Relaxed structures from a DFT study of these cases:
- the reaction NH2* + Hacac → acac* + NH3 (Hacac = acetylacetone (enol)) on AlN(0001), with NH2 on three in four of the top Al atoms and NH3 on the rest
- the reaction Hacac → C5H7O2* + H* (Hacac = acetylacetone (enol)) on AlN(0001), with NH2 on three in four of the top Al atoms and NH3 on the rest
- acetylacetone (enol) adsorbed on AlN(0001), with NH2 on three in four of the top Al atoms and NH3 on the rest

They can include metastable forms and reference structures, such as a clean host or a free molecule. Learned potentials proposed many of the starting structures, and made any amorphous part.

A slab (Al48C5H44N60O2), relaxed in r2SCAN+rVV10 with the first 57 atoms held:
159
Lattice="10.7517 0 0 -5.3759 9.3113 0 0 0 32.5" pbc="T T F"
H 1.787 0.009 6
H -0.886 1.552 6
H 1.786 3.095 6
H 7.163 3.113 6
H 4.49 4.656 6
H 1.787 6.216 6
H 7.163 6.199 6
H -0.885 7.759 6
H 1.787 9.303 6
N 7.169 0.002 7.022
N 4.48 1.552 7.023
N 9.854 1.552 7.022
N 1.793 3.106 7.022
N 7.169 3.103 7.022
N -0.896 4.656 7.023
N 4.478 4.656 7.022
N -3.583 6.209 7.023
N 1.793 6.206 7.022
N -0.897 7.76 7.023
N 4.48 7.759 7.023
N -3.583 9.31 7.023
Al 3.621 0.063 7.587
Al 0.896 1.552 7.617
Al 6.199 1.552 7.587
Al 3.62 3.04 7.587
Al -1.755 3.167 7.587
Al 0.823 4.656 7.587
Al 6.272 4.656 7.617
Al -1.755 6.144 7.587
Al 3.62 6.271 7.587
Al 0.896 7.76 7.617
Al 6.199 7.759 7.587
Al 3.621 9.248 7.587
N 3.584 0 9.482
N 8.96 0 9.482
N 0.896 1.552 9.482
N 6.272 1.552 9.482
N -1.792 3.104 9.482
N 3.584 3.104 9.482
N 0.896 4.656 9.482
N 6.272 4.656 9.482
N -1.792 6.208 9.482
N 3.584 6.208 9.482
N -4.48 7.759 9.482
N 0.896 7.759 9.482
Al 1.792 0 10.07
Al 7.168 0 10.07
Al -0.896 1.552 10.07
Al 4.48 1.552 10.07
Al 1.792 3.104 10.07
Al 7.168 3.104 10.07
Al -0.896 4.656 10.07
Al 4.48 4.656 10.07
Al -3.584 6.208 10.07
Al 1.792 6.208 10.07
Al -0.896 7.759 10.07
Al 4.48 7.759 10.07
N 1.789 0.005 11.947
N 1.788 3.101 11.948
N 4.485 4.654 11.948
N 1.791 6.213 11.947
N 7.164 6.202 11.948
N -0.89 7.759 11.947
N 7.165 0 11.954
N -0.894 1.551 11.954
N 4.481 1.554 11.956
N 7.168 3.107 11.954
N -0.896 4.654 11.957
N 4.479 7.76 11.956
Al 8.956 0.002 12.568
Al 0.896 1.553 12.581
Al 6.276 1.555 12.571
Al 3.579 3.108 12.561
Al 8.959 3.099 12.571
Al 0.902 4.658 12.56
Al 6.272 4.654 12.584
Al -1.795 6.212 12.556
Al 3.583 6.2 12.559
Al -4.474 7.759 12.556
Al 0.898 7.76 12.58
Al -1.794 9.308 12.556
N 3.573 3.107 14.441
N 0.903 4.664 14.439
N -1.796 6.213 14.432
N 3.586 6.197 14.437
N -4.473 7.759 14.433
N -1.795 9.308 14.433
N 0.895 1.553 14.46
N 6.271 1.561 14.46
N -1.786 3.1 14.46
N 6.272 4.652 14.465
N 0.898 7.76 14.458
N 3.578 9.306 14.454
Al 4.469 1.551 14.984
Al -0.892 4.667 14.979
Al 4.487 7.749 14.975
Al 7.157 0.002 15.082
Al 9.861 1.54 15.081
Al 1.781 3.107 15.074
Al 7.175 3.113 15.097
Al 4.482 4.647 15.075
Al -3.584 6.21 15.074
Al 1.799 6.216 15.072
Al -0.899 7.758 15.064
Al -3.58 9.31 15.069
N 7.03 0.038 16.925
N 1.818 0.051 16.932
N 9.886 1.389 16.926
N 4.364 1.58 16.922
N 1.668 3.145 16.936
N 7.276 3.204 16.942
N 4.491 4.545 16.934
N -0.837 4.742 16.917
N 7.11 6.218 16.935
N 1.879 6.292 16.937
N -0.86 7.719 16.926
N 4.522 7.664 16.914
H 0.922 0.462 17.202
H 3.477 1.115 17.196
H 4.371 2.57 17.229
H 0.006 4.228 17.229
H 7.183 5.245 17.238
H -0.79 5.74 17.195
H 5.368 7.128 17.192
H 3.657 7.188 17.226
H -0.059 8.302 17.184
H 5.142 1.081 17.35
H 9.02 1.066 17.336
H 1.613 2.215 17.335
H -1.684 4.326 17.31
H 5.326 4.94 17.35
H 1.086 6.798 17.317
H 4.578 8.611 17.295
H 7.113 0.934 17.385
H 7.994 2.654 17.393
H 2.486 3.547 17.381
H 3.737 5.059 17.376
H 1.813 5.38 17.378
H -2.847 6.665 17.379
H -1.645 8.18 17.372
H -3.571 8.449 17.372
H -0.49 2.119 17.516
H 6.46 3.203 17.539
H 2.067 8.639 17.513
H 0.2 0.652 19.438
H 0.118 8.025 19.45
O 6.355 1.654 19.768
H 7.768 2.202 19.787
O 8.788 2.103 19.877
H 4.479 0.035 20.068
C 6.572 0.453 20.065
C 8.97 0.828 20.161
C 0.044 8.816 20.201
C 10.388 0.429 20.347
C 2.527 9.281 20.267
H 2.696 8.241 20.506
H 5.103 8.682 20.579
H 0.08 1.02 21.152
H 0.065 8.333 21.181

A slab (Al48C5H44N60O2), relaxed in r2SCAN+rVV10 with the first 57 atoms held:
159
Lattice="10.7517 0 0 -5.3759 9.3113 0 0 0 32.5" pbc="T T F"
H 1.787 0.009 6
H -0.886 1.552 6
H 1.786 3.095 6
H 7.163 3.113 6
H 4.49 4.656 6
H 1.787 6.216 6
H 7.163 6.199 6
H -0.885 7.759 6
H 1.787 9.303 6
N 7.169 0.002 7.022
N 4.48 1.552 7.023
N 9.854 1.552 7.022
N 1.793 3.106 7.022
N 7.169 3.103 7.022
N -0.896 4.656 7.023
N 4.478 4.656 7.022
N -3.583 6.209 7.023
N 1.793 6.206 7.022
N -0.897 7.76 7.023
N 4.48 7.759 7.023
N -3.583 9.31 7.023
Al 3.621 0.063 7.587
Al 0.896 1.552 7.617
Al 6.199 1.552 7.587
Al 3.62 3.04 7.587
Al -1.755 3.167 7.587
Al 0.823 4.656 7.587
Al 6.272 4.656 7.617
Al -1.755 6.144 7.587
Al 3.62 6.271 7.587
Al 0.896 7.76 7.617
Al 6.199 7.759 7.587
Al 3.621 9.248 7.587
N 3.584 0 9.482
N 8.96 0 9.482
N 0.896 1.552 9.482
N 6.272 1.552 9.482
N -1.792 3.104 9.482
N 3.584 3.104 9.482
N 0.896 4.656 9.482
N 6.272 4.656 9.482
N -1.792 6.208 9.482
N 3.584 6.208 9.482
N -4.48 7.759 9.482
N 0.896 7.759 9.482
Al 1.792 0 10.07
Al 7.168 0 10.07
Al -0.896 1.552 10.07
Al 4.48 1.552 10.07
Al 1.792 3.104 10.07
Al 7.168 3.104 10.07
Al -0.896 4.656 10.07
Al 4.48 4.656 10.07
Al -3.584 6.208 10.07
Al 1.792 6.208 10.07
Al -0.896 7.759 10.07
Al 4.48 7.759 10.07
N 1.79 0.006 11.945
N 7.162 6.203 11.947
N -0.889 7.756 11.945
N -0.893 1.549 11.951
N 4.48 1.554 11.958
N 1.786 3.103 11.951
N 7.169 3.11 11.951
N -0.895 4.654 11.958
N 4.484 4.652 11.951
N 1.794 6.213 11.951
N 4.478 7.758 11.958
N 1.788 9.31 11.951
Al 8.954 0.003 12.566
Al 0.895 1.553 12.58
Al 6.279 1.557 12.565
Al 3.575 3.109 12.565
Al 8.96 3.097 12.568
Al 0.902 4.662 12.566
Al 6.27 4.654 12.585
Al -1.798 6.211 12.554
Al 3.586 6.199 12.568
Al -4.474 7.762 12.554
Al 0.898 7.76 12.583
Al -1.792 9.303 12.551
N 6.277 1.565 14.447
N 3.563 3.101 14.449
N -1.804 6.211 14.43
N -4.47 7.767 14.429
N -1.789 9.296 14.425
N 3.573 9.307 14.45
N 0.896 1.553 14.458
N -1.783 3.094 14.453
N 0.9 4.676 14.45
N 6.268 4.655 14.465
N 3.597 6.193 14.453
N 0.898 7.761 14.463
Al 4.475 1.545 14.957
Al -0.9 4.663 14.97
Al 4.489 7.757 14.971
Al 1.803 0.004 15.059
Al 7.156 0.01 15.089
Al 9.859 1.536 15.087
Al 1.767 3.112 15.08
Al 7.178 3.113 15.094
Al 4.483 4.631 15.092
Al 1.809 6.226 15.083
Al 7.159 6.213 15.066
Al -0.897 7.749 15.065
N 7.018 0.038 16.93
N 1.877 0.101 16.922
N 9.897 1.372 16.933
N 4.427 1.468 16.879
N 1.574 3.155 16.925
N 7.3 3.218 16.936
N 4.534 4.453 16.933
N -0.938 4.737 16.903
N 7.05 6.233 16.929
N 1.951 6.357 16.928
N -0.847 7.64 16.93
N 4.583 7.749 16.905
H 1.014 0.552 17.226
H 5.217 0.894 17.197
H 3.53 1.022 17.162
H -1.835 4.334 17.211
H 7.081 5.264 17.247
H -0.878 5.738 17.182
H 5.421 7.193 17.178
H -0.012 8.152 17.218
H 4.684 8.725 17.213
H 4.519 2.415 17.257
H -0.155 4.185 17.266
H 3.716 7.348 17.274
H 9.043 1.12 17.409
H -0.361 2.092 17.446
H 7.935 2.609 17.429
H 1.832 4.01 17.398
H 2.599 5.729 17.384
H -2.908 6.664 17.39
H -1.599 8.124 17.408
H -3.514 8.515 17.392
H 1.969 8.532 17.43
H 7.145 0.869 17.489
H 1.935 2.378 17.463
H 6.444 3.301 17.47
H 3.714 4.176 17.453
H 5.085 5.08 17.504
H 1.116 6.44 17.494
H 1.14 1.655 19.415
H 0.658 7.786 19.549
O 5.872 1.609 19.748
H 4.579 2.422 19.731
O 3.56 2.521 19.806
H 1.989 8.915 19.927
C 5.412 0.47 20.007
C 3.13 1.3 20.061
C 4.009 0.25 20.159
C 1.663 1.184 20.25
C 0.972 8.621 20.178
H 1.354 0.144 20.329
H -1.741 8.568 20.362
H 1.372 1.719 21.157
H 0.94 8.275 21.215

A slab (Al48C5H44N60O2), relaxed in r2SCAN+rVV10 with the first 57 atoms held:
159
Lattice="10.7517 0 0 -5.3759 9.3113 0 0 0 32.5" pbc="T T F"
H 1.787 0.009 6
H -0.886 1.552 6
H 1.786 3.095 6
H 7.163 3.113 6
H 4.49 4.656 6
H 1.787 6.216 6
H 7.163 6.199 6
H -0.885 7.759 6
H 1.787 9.303 6
N 7.169 0.002 7.022
N 4.48 1.552 7.023
N 9.854 1.552 7.022
N 1.793 3.106 7.022
N 7.169 3.103 7.022
N -0.896 4.656 7.023
N 4.478 4.656 7.022
N -3.583 6.209 7.023
N 1.793 6.206 7.022
N -0.897 7.76 7.023
N 4.48 7.759 7.023
N -3.583 9.31 7.023
Al 3.621 0.063 7.587
Al 0.896 1.552 7.617
Al 6.199 1.552 7.587
Al 3.62 3.04 7.587
Al -1.755 3.167 7.587
Al 0.823 4.656 7.587
Al 6.272 4.656 7.617
Al -1.755 6.144 7.587
Al 3.62 6.271 7.587
Al 0.896 7.76 7.617
Al 6.199 7.759 7.587
Al 3.621 9.248 7.587
N 3.584 0 9.482
N 8.96 0 9.482
N 0.896 1.552 9.482
N 6.272 1.552 9.482
N -1.792 3.104 9.482
N 3.584 3.104 9.482
N 0.896 4.656 9.482
N 6.272 4.656 9.482
N -1.792 6.208 9.482
N 3.584 6.208 9.482
N -4.48 7.759 9.482
N 0.896 7.759 9.482
Al 1.792 0 10.07
Al 7.168 0 10.07
Al -0.896 1.552 10.07
Al 4.48 1.552 10.07
Al 1.792 3.104 10.07
Al 7.168 3.104 10.07
Al -0.896 4.656 10.07
Al 4.48 4.656 10.07
Al -3.584 6.208 10.07
Al 1.792 6.208 10.07
Al -0.896 7.759 10.07
Al 4.48 7.759 10.07
N 1.79 0.007 11.946
N 7.162 6.203 11.946
N -0.89 7.757 11.945
N 7.164 -0.001 11.952
N -0.892 1.549 11.952
N 4.481 1.554 11.958
N 1.787 3.103 11.951
N 7.169 3.109 11.952
N -0.894 4.654 11.957
N 4.483 4.651 11.951
N 1.795 6.212 11.95
N 4.478 7.759 11.958
Al 8.955 0.003 12.567
Al 0.896 1.554 12.584
Al 6.278 1.557 12.567
Al 3.575 3.107 12.568
Al 8.961 3.097 12.568
Al 0.903 4.661 12.567
Al 6.271 4.654 12.581
Al -1.798 6.211 12.552
Al 3.586 6.199 12.567
Al -4.474 7.763 12.554
Al 0.898 7.759 12.579
Al -1.793 9.305 12.552
N -1.805 6.211 14.426
N -4.471 7.769 14.429
N -1.79 9.3 14.427
N 0.897 1.555 14.464
N 6.275 1.565 14.452
N -1.782 3.096 14.454
N 3.565 3.099 14.453
N 0.903 4.674 14.45
N 6.271 4.654 14.46
N 3.599 6.192 14.453
N 0.897 7.757 14.455
N 3.574 9.308 14.452
Al 4.474 1.544 14.971
Al -0.897 4.666 14.971
Al 4.488 7.758 14.974
Al 1.801 0.005 15.064
Al 7.154 0.001 15.082
Al 9.859 1.538 15.092
Al 1.769 3.113 15.09
Al 7.179 3.114 15.089
Al 4.487 4.631 15.085
Al 1.809 6.225 15.084
Al 7.159 6.213 15.06
Al -0.897 7.75 15.055
N 1.877 0.09 16.93
N 7.004 0.063 16.922
N 9.89 1.388 16.937
N 4.423 1.465 16.905
N 1.587 3.164 16.931
N 7.305 3.221 16.936
N 4.54 4.432 16.929
N -0.937 4.764 16.901
N 7.045 6.237 16.922
N 1.955 6.359 16.919
N -0.867 7.646 16.916
N 4.579 7.751 16.907
H 1.029 0.562 17.243
H 5.209 0.877 17.214
H 3.518 1.027 17.18
H -1.837 4.374 17.209
H 7.065 5.269 17.241
H -0.873 5.77 17.17
H 5.411 7.188 17.182
H -0.024 8.119 17.24
H 4.697 8.722 17.222
H 4.521 2.418 17.268
H -0.167 4.218 17.293
H 3.707 7.367 17.284
H 7.176 0.945 17.38
H 9.065 1.085 17.432
H 7.982 2.642 17.411
H 1.764 4.031 17.419
H 3.672 4.188 17.387
H 2.62 5.748 17.373
H -2.9 6.657 17.369
H -1.617 8.156 17.367
H -3.546 8.495 17.383
H -0.355 2.081 17.472
H 1.881 2.392 17.513
H 6.453 3.299 17.476
H 5.042 5.092 17.507
H 1.151 6.448 17.526
H 1.994 8.608 17.473
H -1.953 5.687 19.514
H 7.726 1.27 19.581
H -2.528 7.364 19.749
O 0.511 6.23 19.82
H 1.726 7.133 19.866
C -0.403 7.073 19.999
O 2.187 8.048 19.962
C -1.824 6.603 20.088
C 1.192 8.893 20.141
C -0.11 8.461 20.166
C 6.982 0.996 20.332
H 6.132 1.673 20.275
H -0.91 9.175 20.3
H -2.052 6.381 21.136
H 7.463 1.108 21.307

A slab (Al48C5H44N60O2), relaxed in r2SCAN+rVV10 with the first 57 atoms held:
159
Lattice="10.7517 0 0 -5.3759 9.3113 0 0 0 32.5" pbc="T T F"
H 1.787 0.009 6
H -0.886 1.552 6
H 1.786 3.095 6
H 7.163 3.113 6
H 4.49 4.656 6
H 1.787 6.216 6
H 7.163 6.199 6
H -0.885 7.759 6
H 1.787 9.303 6
N 7.169 0.002 7.022
N 4.48 1.552 7.023
N 9.854 1.552 7.022
N 1.793 3.106 7.022
N 7.169 3.103 7.022
N -0.896 4.656 7.023
N 4.478 4.656 7.022
N -3.583 6.209 7.023
N 1.793 6.206 7.022
N -0.897 7.76 7.023
N 4.48 7.759 7.023
N -3.583 9.31 7.023
Al 3.621 0.063 7.587
Al 0.896 1.552 7.617
Al 6.199 1.552 7.587
Al 3.62 3.04 7.587
Al -1.755 3.167 7.587
Al 0.823 4.656 7.587
Al 6.272 4.656 7.617
Al -1.755 6.144 7.587
Al 3.62 6.271 7.587
Al 0.896 7.76 7.617
Al 6.199 7.759 7.587
Al 3.621 9.248 7.587
N 3.584 0 9.482
N 8.96 0 9.482
N 0.896 1.552 9.482
N 6.272 1.552 9.482
N -1.792 3.104 9.482
N 3.584 3.104 9.482
N 0.896 4.656 9.482
N 6.272 4.656 9.482
N -1.792 6.208 9.482
N 3.584 6.208 9.482
N -4.48 7.759 9.482
N 0.896 7.759 9.482
Al 1.792 0 10.07
Al 7.168 0 10.07
Al -0.896 1.552 10.07
Al 4.48 1.552 10.07
Al 1.792 3.104 10.07
Al 7.168 3.104 10.07
Al -0.896 4.656 10.07
Al 4.48 4.656 10.07
Al -3.584 6.208 10.07
Al 1.792 6.208 10.07
Al -0.896 7.759 10.07
Al 4.48 7.759 10.07
N 1.791 0.006 11.945
N 7.162 6.202 11.946
N -0.889 7.757 11.945
N -0.893 1.549 11.951
N 4.48 1.554 11.958
N 1.787 3.103 11.95
N 7.169 3.109 11.952
N -0.895 4.654 11.957
N 4.484 4.652 11.951
N 1.794 6.214 11.951
N 4.478 7.758 11.958
N 1.788 9.31 11.952
Al 8.954 0.003 12.567
Al 0.895 1.554 12.58
Al 6.279 1.557 12.566
Al 3.576 3.109 12.566
Al 8.96 3.097 12.568
Al 0.902 4.662 12.565
Al 6.27 4.654 12.585
Al -1.798 6.211 12.553
Al 3.585 6.198 12.567
Al -4.474 7.761 12.553
Al 0.898 7.76 12.583
Al -1.792 9.304 12.551
N 6.275 1.565 14.45
N 0.901 4.677 14.448
N -1.803 6.211 14.428
N -4.47 7.766 14.428
N -1.789 9.297 14.425
N 0.896 1.553 14.458
N -1.782 3.094 14.453
N 3.564 3.102 14.45
N 6.268 4.655 14.465
N 3.597 6.192 14.452
N 0.897 7.761 14.463
N 3.574 9.306 14.452
Al 4.473 1.546 14.962
Al -0.899 4.664 14.969
Al 4.49 7.755 14.97
Al 1.802 0.003 15.057
Al 7.155 0.009 15.087
Al 9.86 1.536 15.087
Al 1.767 3.114 15.08
Al 7.179 3.113 15.094
Al 4.482 4.631 15.095
Al 1.809 6.225 15.084
Al 7.161 6.212 15.065
Al -0.898 7.749 15.065
N 7.017 0.03 16.932
N 1.866 0.091 16.92
N 9.895 1.37 16.934
N 4.421 1.463 16.886
N 1.569 3.142 16.92
N 7.3 3.214 16.937
N 4.543 4.465 16.934
N -0.924 4.736 16.902
N 7.061 6.232 16.928
N 1.955 6.355 16.93
N -0.851 7.64 16.929
N 4.585 7.736 16.904
H 0.992 0.531 17.211
H 5.21 0.888 17.204
H 3.524 1.014 17.166
H -0.128 4.186 17.248
H -1.813 4.326 17.219
H 7.094 5.262 17.243
H -0.868 5.736 17.183
H 5.428 7.186 17.175
H -0.012 8.141 17.223
H 4.677 8.709 17.221
H 4.504 2.405 17.273
H 3.723 7.322 17.271
H 9.043 1.103 17.405
H 1.865 2.322 17.434
H 7.932 2.604 17.432
H 1.886 3.952 17.433
H 2.592 5.707 17.374
H -2.892 6.66 17.381
H -1.602 8.126 17.408
H -3.522 8.502 17.385
H 2 8.524 17.412
H 7.166 0.862 17.484
H -0.373 2.088 17.46
H 6.437 3.307 17.459
H 3.76 4.169 17.498
H 5.117 5.084 17.49
H 1.121 6.434 17.497
H 0.996 8.382 19.406
H 0.962 1.02 19.495
H 4.965 2.312 19.737
O 3.515 2.816 19.711
O 5.672 1.579 19.843
H 1.02 2.756 19.901
C 2.906 1.757 19.997
C 4.976 0.49 20.114
C 1.414 1.772 20.147
C 3.607 0.528 20.199
C 0.416 8.578 20.311
H -2.316 8.933 20.419
H -0.208 7.714 20.53
H 1.127 8.736 21.125
H 1.144 1.514 21.174

A slab (Al48C5H44N60O2), relaxed in r2SCAN+rVV10 with the first 57 atoms held:
159
Lattice="10.7517 0 0 -5.3759 9.3113 0 0 0 32.5" pbc="T T F"
H 1.787 0.009 6
H -0.886 1.552 6
H 1.786 3.095 6
H 7.163 3.113 6
H 4.49 4.656 6
H 1.787 6.216 6
H 7.163 6.199 6
H -0.885 7.759 6
H 1.787 9.303 6
N 7.169 0.002 7.022
N 4.48 1.552 7.023
N 9.854 1.552 7.022
N 1.793 3.106 7.022
N 7.169 3.103 7.022
N -0.896 4.656 7.023
N 4.478 4.656 7.022
N -3.583 6.209 7.023
N 1.793 6.206 7.022
N -0.897 7.76 7.023
N 4.48 7.759 7.023
N -3.583 9.31 7.023
Al 3.621 0.063 7.587
Al 0.896 1.552 7.617
Al 6.199 1.552 7.587
Al 3.62 3.04 7.587
Al -1.755 3.167 7.587
Al 0.823 4.656 7.587
Al 6.272 4.656 7.617
Al -1.755 6.144 7.587
Al 3.62 6.271 7.587
Al 0.896 7.76 7.617
Al 6.199 7.759 7.587
Al 3.621 9.248 7.587
N 3.584 0 9.482
N 8.96 0 9.482
N 0.896 1.552 9.482
N 6.272 1.552 9.482
N -1.792 3.104 9.482
N 3.584 3.104 9.482
N 0.896 4.656 9.482
N 6.272 4.656 9.482
N -1.792 6.208 9.482
N 3.584 6.208 9.482
N -4.48 7.759 9.482
N 0.896 7.759 9.482
Al 1.792 0 10.07
Al 7.168 0 10.07
Al -0.896 1.552 10.07
Al 4.48 1.552 10.07
Al 1.792 3.104 10.07
Al 7.168 3.104 10.07
Al -0.896 4.656 10.07
Al 4.48 4.656 10.07
Al -3.584 6.208 10.07
Al 1.792 6.208 10.07
Al -0.896 7.759 10.07
Al 4.48 7.759 10.07
N 1.791 0.007 11.947
N 1.792 6.209 11.95
N 7.166 6.2 11.947
N -0.892 7.76 11.944
N -0.891 1.554 11.951
N 4.478 1.555 11.959
N 1.791 3.102 11.953
N 7.161 3.107 11.951
N -0.897 4.654 11.955
N 4.484 4.655 11.951
N 4.482 7.758 11.953
N 1.791 9.309 11.954
Al 8.965 0.003 12.554
Al 0.898 1.555 12.584
Al 6.272 1.555 12.563
Al 3.58 3.112 12.578
Al 8.952 3.1 12.563
Al 0.899 4.656 12.566
Al 6.268 4.655 12.591
Al -1.794 6.212 12.557
Al 3.586 6.201 12.565
Al -4.47 7.759 12.552
Al 0.893 7.755 12.569
Al -1.794 9.307 12.562
N 8.945 3.1 14.442
N 0.891 4.664 14.449
N -1.788 6.218 14.433
N 3.589 6.208 14.446
N -4.465 7.757 14.425
N 0.897 7.759 14.448
N -1.794 9.303 14.439
N 3.59 9.31 14.44
N 6.274 1.543 14.454
N 0.896 1.556 14.464
N 3.577 3.11 14.463
N 6.267 4.654 14.471
Al 4.476 1.55 15.008
Al -0.909 4.657 14.98
Al 4.5 7.754 14.975
Al 1.794 9.307 15.002
Al 1.791 0.002 15.064
Al -0.895 1.56 15.071
Al 1.778 3.113 15.099
Al 7.16 3.102 15.107
Al 4.475 4.652 15.12
Al -3.577 6.204 15.064
Al 1.797 6.211 15.066
Al -0.89 7.763 15.075
N 1.852 0.058 16.915
N 4.331 1.519 16.902
N 9.831 1.503 16.935
N 1.613 3.169 16.939
N -0.962 4.658 16.917
N 4.473 4.746 16.947
N -3.613 6.262 16.923
N 1.942 6.338 16.912
N -0.826 7.694 16.928
N 4.667 7.782 16.917
N 2.03 9.169 16.915
N 7.159 3.16 16.955
H 3.47 0.964 17.111
H 5.564 7.292 17.141
H 2.083 8.129 17.072
H 8.321 0.252 17.159
H -1.838 4.197 17.22
H -0.949 5.634 17.247
H 2.743 5.779 17.217
H 4.718 8.757 17.242
H -0.101 2.004 17.276
H 4.158 2.429 17.327
H 6.284 3.585 17.264
H -0.146 4.13 17.262
H 7.127 5.336 17.34
H -2.785 6.697 17.318
H 1.106 0.565 17.371
H 9.065 2.021 17.356
H 1.995 3.986 17.397
H 5.18 5.298 17.411
H 3.913 7.298 17.397
H 0.072 7.829 17.368
H -3.48 8.485 17.406
H 5.062 1.173 17.549
H 7.207 2.332 17.538
H 1.967 2.391 17.481
H 1.169 6.134 17.531
H -1.465 8.275 17.458
H 6.77 0.214 17.663
H 4.049 4.176 17.668
O 5.978 0.902 18.959
O 3.823 2.963 19.22
H 0.592 7.669 19.686
C 5.26 0.373 19.869
C 3.408 2.102 20.023
H 1.293 2.399 19.978
C 4.042 0.867 20.345
C 0.423 8.408 20.475
C 2.094 2.398 20.724
H 1.397 8.615 20.924
H 3.555 0.269 21.105
H 2.135 3.404 21.145
H -0.234 7.976 21.228
H 1.842 1.683 21.506

A slab (Al48C5H44N60O2), relaxed in r2SCAN+rVV10 with the first 57 atoms held:
159
Lattice="10.7517 0 0 -5.3759 9.3113 0 0 0 32.5" pbc="T T F"
H 1.787 0.009 6
H -0.886 1.552 6
H 1.786 3.095 6
H 7.163 3.113 6
H 4.49 4.656 6
H 1.787 6.216 6
H 7.163 6.199 6
H -0.885 7.759 6
H 1.787 9.303 6
N 7.169 0.002 7.022
N 4.48 1.552 7.023
N 9.854 1.552 7.022
N 1.793 3.106 7.022
N 7.169 3.103 7.022
N -0.896 4.656 7.023
N 4.478 4.656 7.022
N -3.583 6.209 7.023
N 1.793 6.206 7.022
N -0.897 7.76 7.023
N 4.48 7.759 7.023
N -3.583 9.31 7.023
Al 3.621 0.063 7.587
Al 0.896 1.552 7.617
Al 6.199 1.552 7.587
Al 3.62 3.04 7.587
Al -1.755 3.167 7.587
Al 0.823 4.656 7.587
Al 6.272 4.656 7.617
Al -1.755 6.144 7.587
Al 3.62 6.271 7.587
Al 0.896 7.76 7.617
Al 6.199 7.759 7.587
Al 3.621 9.248 7.587
N 3.584 0 9.482
N 8.96 0 9.482
N 0.896 1.552 9.482
N 6.272 1.552 9.482
N -1.792 3.104 9.482
N 3.584 3.104 9.482
N 0.896 4.656 9.482
N 6.272 4.656 9.482
N -1.792 6.208 9.482
N 3.584 6.208 9.482
N -4.48 7.759 9.482
N 0.896 7.759 9.482
Al 1.792 0 10.07
Al 7.168 0 10.07
Al -0.896 1.552 10.07
Al 4.48 1.552 10.07
Al 1.792 3.104 10.07
Al 7.168 3.104 10.07
Al -0.896 4.656 10.07
Al 4.48 4.656 10.07
Al -3.584 6.208 10.07
Al 1.792 6.208 10.07
Al -0.896 7.759 10.07
Al 4.48 7.759 10.07
N 1.791 0.006 11.945
N 1.795 6.214 11.95
N 7.162 6.202 11.946
N -0.889 7.757 11.946
N -0.894 1.548 11.951
N 4.482 1.554 11.958
N 1.787 3.102 11.95
N 7.169 3.108 11.953
N -0.895 4.654 11.957
N 4.484 4.652 11.95
N 4.478 7.759 11.958
N 1.788 9.31 11.953
Al 8.953 0.003 12.569
Al 0.894 1.552 12.579
Al 6.279 1.556 12.569
Al 3.577 3.108 12.564
Al 8.96 3.097 12.567
Al 0.903 4.663 12.561
Al 6.27 4.654 12.584
Al -1.798 6.212 12.552
Al 3.586 6.198 12.568
Al -4.474 7.762 12.553
Al 0.898 7.76 12.584
Al -1.792 9.305 12.552
N 3.566 3.1 14.448
N 0.903 4.677 14.442
N -1.803 6.213 14.426
N -4.471 7.767 14.428
N -1.79 9.3 14.428
N 0.894 1.551 14.456
N 6.276 1.565 14.456
N -1.782 3.096 14.453
N 6.268 4.654 14.464
N 3.598 6.191 14.452
N 0.897 7.76 14.463
N 3.573 9.307 14.456
Al 4.474 1.547 14.968
Al -0.895 4.666 14.964
Al 4.489 7.755 14.972
Al 1.801 0.004 15.06
Al 7.154 0.004 15.095
Al 9.86 1.538 15.09
Al 1.767 3.111 15.068
Al 7.18 3.115 15.092
Al 4.482 4.63 15.095
Al 1.81 6.224 15.086
Al 7.159 6.212 15.061
Al -0.897 7.751 15.063
N 1.868 0.092 16.926
N 7.004 0.057 16.939
N 9.895 1.386 16.938
N 4.419 1.48 16.902
N 1.576 3.15 16.905
N 7.311 3.224 16.939
N 4.554 4.453 16.936
N -0.919 4.757 16.893
N 7.061 6.239 16.925
N 1.946 6.359 16.924
N -0.88 7.651 16.929
N 4.578 7.743 16.905
H 1.011 0.557 17.225
H 5.209 0.9 17.215
H 3.518 1.036 17.177
H -1.808 4.353 17.214
H 7.108 5.272 17.246
H -0.867 5.763 17.161
H 5.412 7.187 17.184
H 4.681 8.714 17.223
H 4.51 2.437 17.258
H -0.13 4.215 17.26
H 3.707 7.34 17.266
H -0.04 8.119 17.265
H 7.173 0.916 17.438
H 9.055 1.101 17.42
H 1.891 2.352 17.439
H 7.97 2.628 17.416
H 1.862 3.989 17.389
H 2.578 5.739 17.412
H -2.882 6.675 17.352
H -1.633 8.17 17.367
H -3.551 8.501 17.386
H -0.369 2.103 17.461
H 6.455 3.306 17.472
H 3.737 4.25 17.493
H 5.136 5.084 17.472
H 1.134 6.5 17.509
H 1.958 8.576 17.476
H -1.772 6.401 19.372
H 1.225 1.467 19.685
H 2.94 1.964 19.66
O 2.466 4.434 19.817
H 1.627 5.699 19.867
O 0.736 6.203 19.944
C 1.577 3.568 20.02
C 1.971 2.126 20.13
C -0.164 5.256 20.112
C 0.206 3.933 20.167
H -2.275 4.925 20.24
C -1.56 5.745 20.22
H -0.549 3.172 20.307
H -1.671 6.346 21.125
H 2.056 1.865 21.189
